Relaxed point defects in Hg2Cd3SeS4 (I-4m2)

Each is one defect in a periodic cell, named by the atoms that it adds and removes. Nearby atoms may have rearranged, and its site needn't be the most stable one. Unless it was free, the lattice is the bulk crystal's, which may come from another functional.

Sb in place of one S atom (Cd27Hg18S35SbSe9, charge +3), relaxed in r2SCAN+rVV10:
90
Lattice="12.5579 0 0 0 12.5579 0 6.279 6.279 14.7801" pbc="T T T"
Cd 8.319 4.131 0.071
Cd 4.233 4.153 0.074
S 12.546 10.485 1.337
S 4.184 1.982 1.391
S 8.35 1.973 1.408
S 12.554 2.087 1.401
S 4.154 10.386 1.42
S 8.377 10.387 1.418
S 8.251 6.244 1.498
S 4.306 6.254 1.517
S 12.551 6.299 1.461
Cd 6.268 10.716 2.627
Cd 6.259 1.868 2.814
Cd 2.096 2.024 2.799
Cd 10.458 2.023 2.794
Cd 2.146 6.134 2.784
Cd 10.402 6.13 2.779
Cd 2.027 10.503 2.781
Cd 10.508 10.506 2.772
Cd 6.291 6.327 3.181
S 6.262 3.973 4.202
S 2.005 8.346 4.175
S 10.454 8.352 4.185
S 2.126 4.104 4.269
S 10.42 4.104 4.266
S 2.028 12.522 4.297
S 10.437 12.52 4.297
S 6.214 12.426 4.412
Hg 12.547 3.912 5.573
Sb 6.312 7.805 5.625
Hg 8.283 4.239 5.675
Hg 4.245 4.326 5.688
Hg 12.503 8.263 5.747
Hg 4.037 12.945 5.728
Hg 8.352 12.945 5.665
Hg 12.491 12.51 5.803
Hg 3.323 9.227 5.958
Hg 9.205 9.304 5.984
Se 4.41 6.603 7.018
Se 8.207 6.558 6.992
Se 12.581 6.116 7.238
Se 12.596 10.376 7.375
Se 12.573 14.595 7.394
Se 8.366 14.829 7.435
Se 4.236 14.866 7.427
Se 4.24 10.847 7.578
Se 8.412 10.932 7.647
Hg 6.395 5.998 8.927
Hg 6.301 14.347 9.031
Hg 10.493 14.605 8.998
Hg 14.685 14.624 8.979
Hg 10.773 6.344 9.102
Hg 14.403 6.358 9.109
Hg 6.361 10.06 9.064
Hg 14.612 10.628 9.115
Hg 10.668 10.602 9.157
S 10.431 8.408 10.44
S 14.656 8.436 10.435
S 6.27 16.586 10.405
S 10.42 16.773 10.384
S 14.672 16.78 10.389
S 6.266 8.098 10.505
S 6.259 12.331 10.468
S 10.479 12.643 10.586
S 14.621 12.658 10.568
Cd 12.541 16.725 11.812
Cd 12.543 8.372 11.903
Cd 16.716 8.364 11.939
Cd 8.32 12.509 11.937
Cd 16.76 12.519 11.948
Cd 8.347 16.702 11.871
Cd 16.746 16.723 11.866
Cd 8.363 8.364 11.953
Cd 12.556 12.595 12.045
S 8.37 6.226 13.296
S 12.547 6.244 13.272
S 16.727 6.237 13.3
S 12.554 10.438 13.346
S 8.368 14.625 13.325
S 16.726 14.642 13.322
S 8.404 10.437 13.391
S 16.701 10.436 13.387
S 12.547 14.728 13.362
Cd 6.271 6.319 14.702
Cd 6.265 14.632 14.739
Cd 10.457 18.754 14.702
Cd 14.633 18.757 14.701
Cd 18.83 10.478 14.772
Cd 10.445 14.544 14.768
Cd 14.648 14.546 14.766

Sb in place of one S atom (Cd27Hg18S35SbSe9, atomic moments summing to 0.6 μB), relaxed in r2SCAN+rVV10:
90
Lattice="12.5579 0 0 0 12.5579 0 6.279 6.279 14.7801" pbc="T T T"
Cd 8.366 8.374 0.004
S 4.301 2.086 1.375
S 8.261 2.089 1.402
Sb 12.544 2.079 1.442
S 4.179 6.278 1.433
S 8.362 6.283 1.439
S 4.179 10.458 1.432
S 8.362 10.464 1.439
S 12.55 6.383 1.486
S 12.548 10.341 1.476
Cd 2.331 2.092 2.91
Cd 6.276 2.089 2.938
Cd 10.265 2.089 2.923
Cd 2.1 6.269 2.883
Cd 6.269 6.275 2.868
Cd 10.442 6.269 2.888
Cd 2.096 10.45 2.874
Cd 6.268 10.468 2.868
Cd 10.444 10.465 2.883
S 2.129 4.186 4.331
S 6.272 4.201 4.326
S 10.399 4.201 4.349
S 2.089 8.364 4.316
S 6.268 8.371 4.297
S 10.447 8.368 4.316
S 2.111 12.542 4.314
S 6.255 12.538 4.329
S 10.392 12.532 4.346
Hg 12.541 4.18 5.723
Hg 12.531 12.558 5.724
Hg 4.206 4.228 5.828
Hg 8.336 4.238 5.842
Hg 4.178 8.363 5.764
Hg 8.355 8.374 5.763
Hg 12.542 8.369 5.777
Hg 4.178 12.515 5.827
Hg 8.321 12.509 5.837
Se 12.572 14.647 7.344
Se 4.196 6.307 7.429
Se 8.359 6.32 7.437
Se 12.561 6.264 7.372
Se 4.188 10.429 7.421
Se 8.355 10.426 7.436
Se 12.561 10.473 7.372
Se 4.193 14.647 7.381
Se 8.358 14.65 7.386
Hg 10.485 14.654 8.948
Hg 10.489 6.303 9.004
Hg 14.632 6.281 9.008
Hg 14.631 10.433 9.01
Hg 10.486 10.457 9.002
Hg 14.648 14.636 8.973
Hg 6.28 14.65 9.004
Hg 6.28 6.288 9.061
Hg 6.27 10.46 9.054
S 10.487 12.573 10.434
S 14.631 12.552 10.449
S 10.494 16.733 10.428
S 14.636 16.724 10.445
S 6.272 8.375 10.524
S 10.466 8.377 10.489
S 14.653 8.361 10.495
S 6.267 12.568 10.485
S 6.277 16.729 10.482
Cd 8.412 16.713 11.848
Cd 8.375 8.365 11.934
Cd 12.556 8.371 11.92
Cd 16.738 8.367 11.949
Cd 8.401 12.58 11.851
Cd 12.553 12.567 11.899
Cd 16.71 12.563 11.88
Cd 12.559 16.729 11.894
Cd 16.719 16.721 11.874
S 8.399 6.226 13.29
S 16.737 6.236 13.324
S 12.563 6.26 13.323
S 8.395 10.506 13.295
S 12.562 10.478 13.328
S 16.739 10.49 13.339
S 8.385 14.647 13.314
S 12.554 14.649 13.343
S 16.72 14.643 13.324
Cd 6.31 10.672 14.743
Cd 6.277 14.638 14.712
Cd 6.305 18.62 14.739
Cd 10.464 10.479 14.759
Cd 14.646 10.474 14.779
Cd 10.459 14.647 14.775
Cd 10.467 18.81 14.753
Cd 14.651 18.824 14.769

Sb in place of one S atom (Cd27Hg18S35SbSe9, charge +2, atomic moments summing to 0.6 μB), loosely relaxed in r2SCAN+rVV10:
90
Lattice="12.5579 0 0 0 12.5579 0 6.279 6.279 14.7801" pbc="T T T"
Cd 12.53 4.259 0.103
Cd 12.536 8.365 0.057
Cd 12.528 12.47 0.105
S 8.396 6.179 1.228
S 8.388 10.55 1.238
S 4.161 2.092 1.405
S 12.571 2.087 1.424
S 4.076 6.249 1.354
S 4.079 10.491 1.36
S 8.354 2.087 1.455
S 12.475 6.344 1.602
S 12.472 10.387 1.605
Cd 6.248 5.878 2.473
Cd 6.244 10.873 2.488
Cd 6.228 2.102 2.849
Cd 10.488 2.089 2.835
Cd 2.088 2.088 2.868
Cd 10.289 6.314 2.903
Cd 10.288 10.424 2.906
Cd 2.068 6.329 2.952
Cd 2.068 10.402 2.953
Sb 6.965 8.365 3.853
S 2.108 4.185 4.296
S 6.222 4.189 4.312
S 10.536 4.201 4.269
S 2.666 8.365 4.336
S 9.38 8.369 4.345
S 2.106 12.548 4.295
S 10.536 12.537 4.271
S 6.22 12.572 4.314
Hg 8.421 4.064 5.569
Hg 8.42 12.7 5.565
Hg 12.634 4.203 5.801
Hg 12.634 12.569 5.802
Hg 4.13 4.29 5.856
Hg 4.128 12.488 5.856
Hg 5.315 8.4 6.006
Hg 13.518 8.409 6.044
Hg 8.511 8.372 7.108
Se 12.458 6.361 7.331
Se 4.158 14.665 7.344
Se 8.324 14.657 7.348
Se 4.117 6.418 7.374
Se 4.101 10.356 7.378
Se 12.457 10.415 7.352
Se 12.515 14.662 7.385
Se 8.32 10.806 7.541
Se 8.327 5.94 7.553
Hg 14.5 6.266 9.022
Hg 6.218 14.649 8.966
Hg 10.399 14.646 8.973
Hg 14.625 14.65 8.967
Hg 6.06 6.139 9.104
Hg 14.498 10.469 9.055
Hg 6.057 10.603 9.098
Hg 10.469 6.227 9.151
Hg 10.44 10.494 9.155
S 6.326 8.373 10.343
S 14.673 16.741 10.446
S 10.42 8.363 10.504
S 14.679 8.362 10.478
S 6.275 12.638 10.528
S 10.478 12.613 10.516
S 14.67 12.567 10.453
S 6.276 16.661 10.53
S 10.482 16.678 10.521
Cd 16.849 8.368 11.837
Cd 8.291 8.366 11.931
Cd 12.564 8.367 11.868
Cd 8.379 12.572 11.939
Cd 12.594 12.559 11.906
Cd 16.731 12.572 11.938
Cd 8.38 16.726 11.94
Cd 12.602 16.738 11.905
Cd 16.73 16.727 11.936
S 8.281 6.267 13.346
S 12.527 6.288 13.306
S 16.814 6.298 13.301
S 12.527 10.448 13.304
S 16.815 10.439 13.297
S 8.281 10.469 13.34
S 12.532 14.649 13.324
S 8.324 14.648 13.384
S 16.749 14.65 13.37
Cd 14.684 6.408 14.624
Cd 14.684 10.319 14.619
Cd 10.404 6.318 14.696
Cd 10.403 10.42 14.692
Cd 14.62 14.645 14.715
Cd 10.454 14.651 14.744

Sb in place of one S atom (Cd27Hg18S35SbSe9, charge -1), relaxed in r2SCAN+rVV10:
90
Lattice="12.5579 0 0 0 12.5579 0 6.279 6.279 14.7801" pbc="T T T"
Cd 0 0.004 0.003
Cd 12.557 4.183 0.002
Cd 12.559 8.377 0.03
Cd 4.173 8.376 0.056
Cd 8.389 8.372 0.053
S 4.165 2.095 1.416
S 8.385 2.095 1.415
S 12.554 2.094 1.442
S 4.11 6.207 1.362
S 8.424 6.212 1.372
S 12.549 6.266 1.435
S 4.117 10.542 1.363
S 8.436 10.54 1.36
S 12.556 10.483 1.44
Cd 6.26 6.077 2.733
Cd 6.279 10.672 2.723
Cd 6.275 2.095 2.826
Cd 2.09 2.092 2.883
Cd 10.459 2.087 2.882
Cd 2.081 6.292 2.886
Cd 10.458 6.29 2.888
Cd 10.461 10.446 2.889
Cd 2.091 10.451 2.89
Sb 6.271 8.377 4.123
S 6.274 4.109 4.323
S 2.089 4.186 4.308
S 10.463 4.182 4.306
S 2.038 8.371 4.313
S 10.5 8.368 4.316
S 2.089 12.559 4.309
S 6.277 12.637 4.32
S 10.461 12.554 4.309
Hg 4.185 4.236 5.793
Hg 8.365 4.228 5.79
Hg 12.554 4.209 5.784
Hg 4.219 8.365 5.768
Hg 8.312 8.362 5.773
Hg 12.546 8.378 5.792
Hg 4.187 12.517 5.791
Hg 8.363 12.503 5.794
Hg 12.553 12.544 5.785
Se 12.561 6.281 7.419
Se 4.121 10.469 7.441
Se 8.453 10.463 7.449
Se 12.567 10.469 7.421
Se 8.377 14.646 7.377
Se 4.186 14.652 7.379
Se 12.56 14.654 7.393
Se 4.114 6.274 7.452
Se 8.456 6.266 7.451
Hg 6.288 6.245 8.931
Hg 6.285 10.496 8.933
Hg 6.283 14.649 8.988
Hg 10.454 14.649 8.992
Hg 14.666 14.647 8.993
Hg 10.509 6.228 9.085
Hg 14.619 6.222 9.08
Hg 10.507 10.515 9.077
Hg 14.634 10.509 9.075
S 6.278 8.371 10.387
S 10.476 8.372 10.487
S 14.641 8.369 10.485
S 6.283 12.563 10.469
S 10.482 12.601 10.538
S 14.641 12.598 10.535
S 6.281 16.736 10.469
S 10.481 16.697 10.539
S 14.639 16.695 10.54
Cd 8.335 8.374 11.833
Cd 16.779 8.377 11.837
Cd 12.56 8.373 11.909
Cd 8.356 12.579 11.916
Cd 16.767 12.578 11.914
Cd 8.355 16.727 11.916
Cd 16.766 16.727 11.915
Cd 12.564 12.582 11.972
Cd 12.561 16.717 11.976
S 8.328 6.301 13.288
S 12.557 6.29 13.347
S 16.788 6.302 13.288
S 8.328 10.446 13.288
S 16.782 10.449 13.293
S 12.557 10.454 13.348
S 12.559 14.648 13.425
S 8.367 14.653 13.369
S 16.752 14.651 13.367
Cd 10.414 6.325 14.706
Cd 14.7 6.325 14.704
Cd 10.414 10.422 14.706
Cd 14.697 10.43 14.713

Bi in place of one S atom (BiCd27Hg18S35Se9, charge +1), loosely relaxed in r2SCAN+rVV10:
90
Lattice="12.5579 0 0 0 12.5579 0 6.279 6.279 14.7801" pbc="T T T"
Cd 4.191 8.373 0.029
Cd 12.529 4.26 0.094
Cd 12.544 8.366 0.068
Cd 12.529 12.473 0.095
S 8.418 6.154 1.212
S 8.425 10.594 1.203
S 4.131 2.094 1.38
S 8.358 2.093 1.42
S 12.567 2.088 1.416
S 4.13 6.235 1.396
S 4.132 10.512 1.393
S 12.484 6.334 1.597
S 12.488 10.4 1.596
Cd 6.311 5.876 2.609
Cd 6.317 10.903 2.588
Cd 6.219 2.102 2.781
Cd 10.476 2.094 2.822
Cd 2.081 2.088 2.871
Cd 2.089 6.332 2.937
Cd 10.293 6.35 2.914
Cd 2.092 10.406 2.937
Cd 10.296 10.393 2.912
Bi 6.89 8.391 3.792
S 10.516 12.544 4.249
S 6.195 4.084 4.339
S 2.085 4.187 4.293
S 10.515 4.199 4.252
S 2.643 8.368 4.341
S 9.501 8.374 4.329
S 2.084 12.55 4.293
S 6.186 12.674 4.336
Hg 8.392 12.708 5.542
Hg 8.396 4.051 5.559
Hg 12.588 4.197 5.787
Hg 12.588 12.569 5.785
Hg 4.104 4.28 5.851
Hg 4.099 12.472 5.858
Hg 13.461 8.396 6.026
Hg 5.288 8.358 6.066
Hg 8.479 8.365 6.947
Se 12.463 6.345 7.344
Se 4.083 6.362 7.43
Se 4.076 10.373 7.416
Se 12.463 10.424 7.354
Se 8.36 14.649 7.359
Se 4.155 14.655 7.36
Se 12.528 14.659 7.388
Se 8.323 5.941 7.52
Se 8.315 10.796 7.495
Hg 6.242 14.644 8.941
Hg 10.425 14.645 8.994
Hg 14.64 14.647 8.978
Hg 6.09 6.117 9.098
Hg 14.503 6.235 9.061
Hg 10.444 6.25 9.116
Hg 10.418 10.48 9.101
Hg 14.513 10.499 9.067
Hg 6.086 10.62 9.076
S 6.344 8.373 10.317
S 10.407 8.37 10.492
S 14.661 8.367 10.479
S 6.281 12.645 10.536
S 10.47 12.59 10.508
S 14.652 12.582 10.495
S 6.284 16.64 10.542
S 10.476 16.698 10.514
S 14.653 16.716 10.495
Cd 16.854 8.374 11.79
Cd 8.29 8.37 11.929
Cd 12.543 8.374 11.856
Cd 8.383 12.582 11.946
Cd 12.563 12.565 11.925
Cd 16.737 12.579 11.943
Cd 8.385 16.712 11.95
Cd 12.57 16.731 11.933
Cd 16.738 16.721 11.945
S 8.285 6.266 13.337
S 12.518 6.301 13.301
S 16.836 6.317 13.269
S 12.518 10.443 13.304
S 16.832 10.428 13.271
S 8.286 10.472 13.339
S 8.352 14.645 13.413
S 12.53 14.646 13.353
S 16.757 14.649 13.385
Cd 14.698 6.418 14.585
Cd 14.696 10.334 14.593
Cd 10.403 6.302 14.7
Cd 10.403 10.446 14.704
Cd 14.627 14.649 14.754

Bi in place of one S atom (BiCd27Hg18S35Se9, charge +3), loosely relaxed in r2SCAN+rVV10:
90
Lattice="12.5579 0 0 0 12.5579 0 6.279 6.279 14.7801" pbc="T T T"
Cd 4.182 4.094 0.029
Cd 8.345 4.188 0.048
Cd 12.495 12.548 0.013
S 3.85 10.459 1.178
S 4.185 6.263 1.413
S 12.626 6.264 1.377
S 12.444 10.447 1.439
S 8.264 10.461 1.408
S 4.253 1.994 1.492
S 8.33 2.068 1.484
S 12.537 2.071 1.454
S 8.366 6.325 1.528
Cd 5.957 11.11 2.131
Cd 6.239 5.8 2.703
Cd 2.098 2.098 2.833
Cd 10.566 6.271 2.803
Cd 10.446 2.117 2.875
Cd 2.091 6.274 2.879
Cd 1.947 10.414 2.896
Cd 10.363 10.506 2.875
Cd 6.316 1.978 3.006
S 10.964 8.39 4.22
S 2.102 12.542 4.24
S 2.097 4.173 4.281
S 10.485 4.215 4.296
S 2.506 8.358 4.269
S 10.407 12.572 4.332
S 6.24 4.05 4.445
S 6.219 12.204 4.404
Bi 7.413 9.849 4.813
Hg 4.976 8.511 5.327
Hg 12.615 12.711 5.672
Hg 8.466 4.157 5.768
Hg 12.613 4.229 5.772
Hg 4.062 4.306 5.916
Hg 9.593 7.572 5.963
Hg 13.296 8.401 5.975
Hg 3.962 12.377 5.981
Hg 8.881 12.642 6.311
Se 4.097 6.557 7.181
Se 3.896 10.198 7.339
Se 8.188 10.298 7.346
Se 12.469 10.528 7.278
Se 4.141 14.629 7.313
Se 12.452 6.324 7.382
Se 12.523 14.686 7.383
Se 8.19 6.23 7.477
Se 8.255 14.76 7.541
Hg 14.602 6.321 8.945
Hg 5.89 10.626 8.883
Hg 10.461 14.633 9.012
Hg 14.641 14.654 8.987
Hg 10.344 6.107 9.073
Hg 5.769 6.363 9.142
Hg 10.684 10.301 9.142
Hg 14.418 10.533 9.103
Hg 6.041 14.613 9.11
S 6.18 8.498 10.398
S 10.396 12.471 10.397
S 6.239 16.796 10.407
S 14.679 16.785 10.399
S 10.416 8.256 10.495
S 14.579 8.382 10.465
S 6.221 12.519 10.492
S 14.592 12.604 10.5
S 10.479 16.661 10.548
Cd 8.249 8.412 11.819
Cd 16.688 8.433 11.89
Cd 8.346 12.473 11.899
Cd 12.463 12.518 11.895
Cd 16.68 12.538 11.943
Cd 8.32 16.717 11.884
Cd 16.729 16.734 11.903
Cd 12.635 16.761 11.888
Cd 12.532 8.331 11.952
S 8.208 6.304 13.222
S 16.727 6.304 13.288
S 8.298 14.601 13.266
S 12.528 14.635 13.285
S 16.691 14.655 13.344
S 12.518 6.244 13.391
S 8.387 10.41 13.36
S 12.545 10.447 13.362
S 16.701 10.47 13.398
Cd 10.277 6.373 14.588
Cd 14.688 6.327 14.719
Cd 10.418 14.57 14.653
Cd 14.583 14.613 14.737
Cd 6.278 10.421 14.769
Cd 18.802 14.65 14.751

Bi in place of one S atom (BiCd27Hg18S35Se9, charge +2, atomic moments summing to 0.7 μB), loosely relaxed in r2SCAN+rVV10:
90
Lattice="12.5579 0 0 0 12.5579 0 6.279 6.279 14.7801" pbc="T T T"
Cd 12.515 12.543 0.007
S 4.162 2.121 1.436
S 8.285 2.146 1.443
S 12.509 2.078 1.439
S 12.617 6.249 1.35
S 4.162 6.323 1.418
S 12.507 10.443 1.44
S 4.105 10.487 1.391
S 8.351 10.498 1.391
S 8.391 6.363 1.475
Cd 6.201 11.035 2.574
Cd 6.256 5.948 2.668
Cd 2.058 2.1 2.848
Cd 10.399 2.094 2.837
Cd 10.566 6.24 2.79
Cd 6.216 2.195 2.93
Cd 2.064 6.259 2.875
Cd 2.023 10.475 2.883
Cd 10.412 10.46 2.884
S 11.004 8.334 4.229
S 2.066 4.182 4.298
S 10.443 4.193 4.286
S 2.342 8.362 4.265
S 2.053 12.569 4.283
S 10.351 12.558 4.283
S 6.226 4.248 4.44
S 6.194 12.693 4.417
Bi 7.27 8.994 4.747
Hg 4.644 8.421 5.421
Hg 12.485 12.698 5.645
Hg 8.407 4.003 5.783
Hg 12.544 4.203 5.763
Hg 4.048 4.272 5.903
Hg 8.372 12.448 5.895
Hg 4.052 12.485 5.891
Hg 9.661 7.441 5.991
Hg 13.162 8.403 6.021
Se 8.117 10.099 7.111
Se 4.08 6.469 7.303
Se 3.924 10.333 7.344
Se 12.479 10.564 7.317
Se 12.51 6.273 7.429
Se 8.31 14.544 7.44
Se 4.137 14.666 7.38
Se 12.545 14.671 7.379
Se 8.313 6.068 7.563
Hg 6.034 10.609 8.826
Hg 14.642 6.282 9.035
Hg 10.461 14.582 8.961
Hg 6.175 14.713 9.032
Hg 14.633 14.675 9.015
Hg 5.937 6.421 9.105
Hg 10.626 10.291 9.077
Hg 14.5 10.537 9.107
Hg 10.487 6.102 9.171
S 6.221 8.523 10.43
S 10.371 12.452 10.386
S 6.234 12.562 10.417
S 6.277 16.826 10.428
S 10.394 8.279 10.502
S 14.57 8.392 10.481
S 14.581 12.618 10.517
S 14.664 16.761 10.483
S 10.483 16.586 10.552
Cd 8.263 8.362 11.897
Cd 16.696 8.425 11.876
Cd 8.312 12.529 11.871
Cd 12.439 12.547 11.871
Cd 16.717 12.574 11.888
Cd 8.34 16.734 11.901
Cd 12.6 16.747 11.937
Cd 16.763 16.764 11.905
Cd 12.513 8.371 11.951
S 8.306 6.272 13.315
S 16.736 6.322 13.302
S 8.347 10.453 13.311
S 12.524 10.488 13.349
S 16.708 10.498 13.337
S 8.348 14.624 13.298
S 12.532 14.624 13.318
S 16.738 14.667 13.325
S 12.523 6.273 13.366
Cd 10.387 6.337 14.734
Cd 14.664 6.36 14.734
Cd 18.816 10.41 14.739
Cd 10.443 14.677 14.719
Cd 14.625 14.678 14.711
Cd 10.412 10.474 14.753
Cd 14.634 10.513 14.765
Cd 6.274 14.655 14.753

Bi in place of one S atom (BiCd27Hg18S35Se9, charge -1), loosely relaxed in r2SCAN+rVV10:
90
Lattice="12.5579 0 0 0 12.5579 0 6.279 6.279 14.7801" pbc="T T T"
Cd 0.001 0.005 0
Cd 12.559 8.376 0.036
Cd 4.173 8.376 0.067
Cd 8.392 8.372 0.062
S 8.45 10.554 1.349
S 4.164 2.095 1.415
S 8.385 2.096 1.413
S 12.554 2.094 1.439
S 4.097 6.194 1.351
S 8.432 6.202 1.366
S 12.548 6.261 1.432
S 12.557 10.486 1.438
S 4.107 10.555 1.354
Cd 6.258 5.989 2.691
Cd 6.283 10.781 2.672
Cd 6.275 2.099 2.822
Cd 2.088 2.092 2.882
Cd 10.46 2.087 2.881
Cd 2.077 6.293 2.888
Cd 10.462 6.29 2.891
Cd 10.467 10.446 2.892
Cd 2.089 10.452 2.893
Bi 6.252 8.389 4.041
S 6.275 4.092 4.346
S 2.085 4.185 4.307
S 10.467 4.181 4.307
S 2.035 8.371 4.31
S 10.497 8.369 4.311
S 2.084 12.561 4.308
S 10.465 12.556 4.308
S 6.278 12.663 4.344
Hg 4.173 4.233 5.798
Hg 8.379 4.229 5.798
Hg 12.554 4.213 5.792
Hg 4.205 8.349 5.803
Hg 8.306 8.362 5.793
Hg 12.54 8.38 5.785
Hg 4.173 12.514 5.795
Hg 8.376 12.5 5.802
Hg 12.552 12.539 5.793
Se 12.56 6.287 7.422
Se 12.571 10.465 7.425
Se 4.185 14.649 7.384
Se 8.379 14.645 7.381
Se 12.559 14.654 7.396
Se 4.108 6.256 7.471
Se 8.462 6.259 7.461
Se 4.124 10.474 7.45
Se 8.46 10.469 7.461
Hg 6.292 6.235 8.927
Hg 6.289 10.508 8.93
Hg 6.283 14.649 8.987
Hg 10.453 14.648 8.996
Hg 14.666 14.645 8.997
Hg 10.513 6.219 9.096
Hg 14.607 6.211 9.096
Hg 10.516 10.524 9.087
Hg 14.637 10.518 9.083
S 6.277 8.371 10.368
S 10.48 8.372 10.485
S 14.639 8.369 10.483
S 6.283 12.568 10.472
S 14.639 12.602 10.547
S 6.282 16.731 10.473
S 10.486 12.606 10.55
S 10.485 16.69 10.551
S 14.636 16.686 10.553
Cd 8.33 8.373 11.814
Cd 16.784 8.378 11.819
Cd 12.56 8.373 11.91
Cd 8.356 12.582 11.918
Cd 16.769 12.582 11.916
Cd 8.353 16.721 11.919
Cd 16.769 16.723 11.918
Cd 12.565 12.585 11.985
Cd 12.56 16.714 11.991
S 8.321 6.306 13.275
S 16.797 6.307 13.276
S 8.321 10.44 13.275
S 16.789 10.444 13.281
S 12.558 6.293 13.351
S 12.558 10.452 13.353
S 12.561 14.648 13.442
S 8.368 14.651 13.377
S 16.752 14.651 13.375
Cd 10.403 6.335 14.69
Cd 14.713 6.338 14.688
Cd 10.402 10.411 14.69
Cd 14.708 10.423 14.7
Cd 6.279 10.46 14.777

Bi in place of one S atom (BiCd27Hg18S35Se9, atomic moments summing to 0.7 μB), loosely relaxed in r2SCAN+rVV10:
90
Lattice="12.5579 0 0 0 12.5579 0 6.279 6.279 14.7801" pbc="T T T"
Cd 0.008 8.373 0.017
Cd 4.184 8.361 0.044
Cd 8.383 8.358 0.016
S 8.42 6.195 1.338
S 4.161 2.074 1.406
S 8.381 2.081 1.41
S 12.562 2.09 1.435
S 4.14 6.214 1.391
S 12.554 6.262 1.419
S 8.433 10.518 1.355
S 12.568 10.485 1.42
S 4.189 10.477 1.455
Cd 6.287 5.989 2.729
Cd 6.267 2.089 2.803
Cd 10.452 6.255 2.846
Cd 6.346 10.805 2.759
Cd 2.094 2.088 2.879
Cd 10.465 2.084 2.862
Cd 2.077 6.271 2.873
Cd 2.081 10.47 2.886
Cd 10.477 10.473 2.859
Bi 6.532 8.352 4.181
S 6.247 4.07 4.344
S 2.094 4.18 4.301
S 10.466 4.177 4.29
S 1.997 8.367 4.28
S 10.584 8.362 4.258
S 2.088 12.559 4.309
S 10.459 12.554 4.297
S 6.24 12.685 4.384
Hg 4.215 8.409 5.58
Hg 8.372 4.208 5.745
Hg 12.558 4.189 5.761
Hg 4.155 4.278 5.826
Hg 8.375 12.605 5.769
Hg 12.548 12.56 5.776
Hg 12.603 8.361 5.882
Hg 4.124 12.529 5.865
Hg 8.77 8.52 6.001
Se 12.551 6.241 7.427
Se 8.377 6.294 7.375
Se 4.105 6.367 7.396
Se 4.106 10.42 7.415
Se 12.569 10.489 7.423
Se 4.181 14.685 7.393
Se 8.384 14.695 7.401
Se 12.565 14.654 7.389
Se 8.426 10.602 7.504
Hg 6.224 6.232 8.93
Hg 10.46 6.226 9.032
Hg 6.213 10.451 8.96
Hg 6.277 14.621 8.993
Hg 10.478 14.644 8.998
Hg 14.663 14.639 9.003
Hg 14.654 6.214 9.065
Hg 10.552 10.506 9.114
Hg 14.653 10.499 9.093
S 6.298 8.343 10.4
S 6.282 16.737 10.449
S 10.464 8.35 10.464
S 14.629 8.354 10.483
S 6.284 12.544 10.463
S 10.479 12.603 10.54
S 14.637 12.592 10.537
S 10.459 16.72 10.509
S 14.635 16.701 10.529
Cd 16.775 8.362 11.821
Cd 8.352 8.357 11.858
Cd 12.544 8.353 11.907
Cd 8.353 12.574 11.916
Cd 16.766 12.573 11.909
Cd 8.347 16.723 11.907
Cd 12.544 16.729 11.945
Cd 16.765 16.723 11.899
Cd 12.562 12.572 11.977
S 8.359 6.277 13.309
S 16.791 6.291 13.281
S 8.343 10.443 13.291
S 12.551 10.44 13.342
S 16.794 10.436 13.273
S 12.548 6.275 13.356
S 8.38 14.653 13.367
S 12.552 14.66 13.4
S 16.757 14.652 13.357
Cd 14.704 6.318 14.687
Cd 10.421 10.421 14.716
Cd 14.706 10.401 14.68
Cd 10.429 18.822 14.749
Cd 6.287 6.29 14.766
Cd 6.284 10.453 14.77
